Relaxed structures: Pm-3m ThTe(100) on Cmc21 K2S3(110)

10 cells of ThTe(100) on 3 of K2S3(110), with [010] along [001]; the film is strained by −4.5% and −4.6% in the plane and +5.2% along its normal. The learned potential PET-MAD placed the film on the substrate, for up to three pairs of terminations. DFT then relaxed up to 6 Å on each side of the interface, with the rest of the substrate held and the rest of the film rigid, and the same atoms of each slab alone.

The interface (48 K, 72 S, 30 Te and 30 Th atoms), relaxed in r2SCAN+rVV10:
180
Lattice="0 7.3464 0 -18.3914 0 0 0 0 50.4" pbc="T T F"
S -16.072 0.836 7.625
S -9.941 0.836 7.625
S -3.811 0.836 7.625
K -13.025 0.17 7.724
K -6.895 0.17 7.724
K -0.764 0.17 7.724
S -17.115 2.196 8.792
S -10.984 2.196 8.792
S -4.854 2.196 8.792
K -16.396 5.571 9.474
K -10.265 5.571 9.474
K -4.135 5.571 9.474
S -13.312 4.868 9.604
S -7.181 4.868 9.604
S -1.051 4.868 9.604
S -17.761 1.19 10.508
S -11.631 1.19 10.508
S -5.5 1.19 10.508
K -14.677 2.012 10.628
K -8.547 2.012 10.628
K -2.416 2.012 10.628
S -13.871 6.028 11.252
S -7.74 6.028 11.252
S -1.61 6.028 11.252
S -15.23 4.857 12.335
S -9.099 4.857 12.335
S -2.969 4.857 12.335
K -18.296 3.683 12.563
K -12.166 3.683 12.563
K -6.035 3.683 12.563
K -17.122 0.01 13.422
K -10.991 0.01 13.422
K -4.861 0.01 13.422
S -14.026 1.186 13.636
S -7.895 1.186 13.636
S -1.765 1.186 13.636
S -15.375 2.363 14.708
S -9.245 2.363 14.708
S -3.114 2.363 14.708
K -14.571 5.715 15.301
K -8.44 5.715 15.301
K -2.31 5.715 15.301
S -17.609 4.859 15.513
S -11.478 4.859 15.513
S -5.348 4.859 15.513
S -15.999 1.186 16.315
S -9.868 1.186 16.315
S -3.738 1.186 16.315
K -12.907 2.042 16.527
K -6.776 2.042 16.527
K -0.646 2.042 16.527
S -18.233 6.037 17.119
S -12.102 6.037 17.119
S -5.972 6.037 17.119
S -13.452 4.859 18.192
S -7.321 4.859 18.192
S -1.191 4.859 18.192
K -16.486 3.683 18.406
K -10.355 3.683 18.406
K -4.225 3.683 18.406
K -15.305 0.01 19.277
K -9.174 0.01 19.277
K -3.044 0.01 19.277
S -18.339 1.186 19.491
S -12.208 1.186 19.491
S -6.078 1.186 19.491
S -13.558 2.363 20.563
S -7.427 2.363 20.563
S -1.297 2.363 20.563
K -12.753 5.715 21.156
K -6.623 5.715 21.156
K -0.492 5.715 21.156
S -15.792 4.859 21.368
S -9.661 4.859 21.368
S -3.531 4.859 21.368
S -14.182 1.186 22.17
S -8.051 1.186 22.17
S -1.921 1.186 22.17
K -17.22 2.042 22.382
K -11.089 2.042 22.382
K -4.959 2.042 22.382
S -16.415 6.037 22.974
S -10.285 6.037 22.974
S -4.154 6.037 22.974
S -17.765 4.859 24.047
S -11.634 4.859 24.047
S -5.504 4.859 24.047
K -14.669 3.683 24.261
K -8.538 3.683 24.261
K -2.408 3.683 24.261
K -7.339 0.031 25.149
K -1.236 0.028 25.132
K -13.466 0.053 25.105
S -16.535 1.181 25.354
S -10.381 1.193 25.368
S -4.277 1.181 25.392
S -17.897 2.361 26.424
S -11.744 2.378 26.429
S -5.628 2.368 26.47
K -17.124 5.7 27.009
K -10.963 5.723 27.025
S -13.995 4.916 27.073
S -1.774 4.864 27.149
K -4.851 5.681 27.076
S -7.876 4.862 27.174
S -12.365 1.205 28.042
S -0.109 1.185 28.043
S -6.239 1.198 28.09
K -15.427 1.851 28.273
K -9.296 1.884 28.33
K -3.169 1.845 28.353
S -8.532 5.915 28.849
S -14.657 5.951 28.751
S -2.39 5.889 28.86
S -15.805 4.6 29.805
K -12.747 3.884 29.923
S -9.757 4.628 29.892
K -0.393 3.853 29.96
S -3.498 4.558 29.98
K -6.606 3.859 30.117
Te -15.876 2.423 32.941
Te -8.511 2.413 32.949
Te -4.834 2.413 32.941
Te -12.192 6.083 32.946
Te -1.155 6.086 32.941
Te -12.182 2.394 32.968
Te -1.163 2.389 32.969
Te -15.87 6.097 32.999
Te -8.499 6.091 32.973
Te -4.851 6.098 32.973
Th -10.344 0.567 34.746
Th -3.003 0.569 34.743
Th -17.708 4.252 34.749
Th -10.349 4.251 34.748
Th -3 4.253 34.729
Th -17.707 0.575 34.759
Th -14.036 0.578 34.754
Th -6.674 0.586 34.767
Th -14.032 4.253 34.752
Th -6.676 4.257 34.757
Te -15.869 2.415 36.879
Te -12.188 2.414 36.878
Te -8.515 2.415 36.882
Te -4.83 2.417 36.879
Te -1.159 2.415 36.878
Te -15.868 6.087 36.888
Te -12.191 6.088 36.875
Te -8.511 6.089 36.885
Te -4.834 6.088 36.884
Te -1.158 6.087 36.876
Th -17.707 0.579 38.876
Th -14.029 0.579 38.876
Th -10.35 0.579 38.876
Th -6.672 0.579 38.876
Th -2.994 0.579 38.876
Th -17.707 4.253 38.876
Th -14.029 4.253 38.876
Th -10.35 4.253 38.876
Th -6.672 4.253 38.876
Th -2.994 4.253 38.876
Te -15.868 2.416 40.889
Te -12.19 2.416 40.889
Te -8.511 2.416 40.889
Te -4.833 2.416 40.889
Te -1.155 2.416 40.889
Te -15.868 6.089 40.889
Te -12.19 6.089 40.889
Te -8.511 6.089 40.889
Te -4.833 6.089 40.889
Te -1.155 6.089 40.889
Th -17.71 0.58 42.793
Th -14.031 0.58 42.793
Th -10.353 0.58 42.793
Th -6.675 0.58 42.793
Th -2.997 0.58 42.793
Th -17.71 4.253 42.793
Th -14.031 4.253 42.793
Th -10.353 4.253 42.793
Th -6.675 4.253 42.793
Th -2.997 4.253 42.793

The strained slab of Pm-3m ThTe(100) alone (30 Te and 30 Th atoms), relaxed in r2SCAN+rVV10:
60
Lattice="0 7.3464 0 -18.3914 0 0 0 0 23.04" pbc="T T F"
Te -15.871 2.413 6.596
Te -12.193 2.413 6.596
Te -8.515 2.413 6.596
Te -4.837 2.413 6.596
Te -1.158 2.413 6.596
Te -15.871 6.086 6.596
Te -12.193 6.086 6.596
Te -8.515 6.086 6.596
Te -4.837 6.086 6.596
Te -1.158 6.086 6.596
Th -17.711 0.576 8.379
Th -14.033 0.576 8.379
Th -10.355 0.576 8.379
Th -6.676 0.576 8.379
Th -2.998 0.576 8.379
Th -17.711 4.25 8.379
Th -14.033 4.25 8.379
Th -10.355 4.25 8.379
Th -6.676 4.25 8.379
Th -2.998 4.25 8.379
Te -15.872 2.412 10.518
Te -12.193 2.412 10.518
Te -8.515 2.412 10.518
Te -4.837 2.412 10.518
Te -1.159 2.412 10.518
Te -15.872 6.086 10.518
Te -12.193 6.086 10.518
Te -8.515 6.086 10.518
Te -4.837 6.086 10.518
Te -1.159 6.086 10.518
Th -17.71 0.576 12.509
Th -14.032 0.576 12.509
Th -10.354 0.576 12.509
Th -6.676 0.576 12.509
Th -2.997 0.576 12.509
Th -17.71 4.249 12.509
Th -14.032 4.249 12.509
Th -10.354 4.249 12.509
Th -6.676 4.249 12.509
Th -2.997 4.249 12.509
Te -15.871 2.412 14.522
Te -12.193 2.412 14.522
Te -8.515 2.412 14.522
Te -4.837 2.412 14.522
Te -1.158 2.412 14.522
Te -15.871 6.085 14.522
Te -12.193 6.085 14.522
Te -8.515 6.085 14.522
Te -4.837 6.085 14.522
Te -1.158 6.085 14.522
Th -17.713 0.576 16.426
Th -14.035 0.576 16.426
Th -10.357 0.576 16.426
Th -6.679 0.576 16.426
Th -3 0.576 16.426
Th -17.713 4.249 16.426
Th -14.035 4.249 16.426
Th -10.357 4.249 16.426
Th -6.679 4.249 16.426
Th -3 4.249 16.426
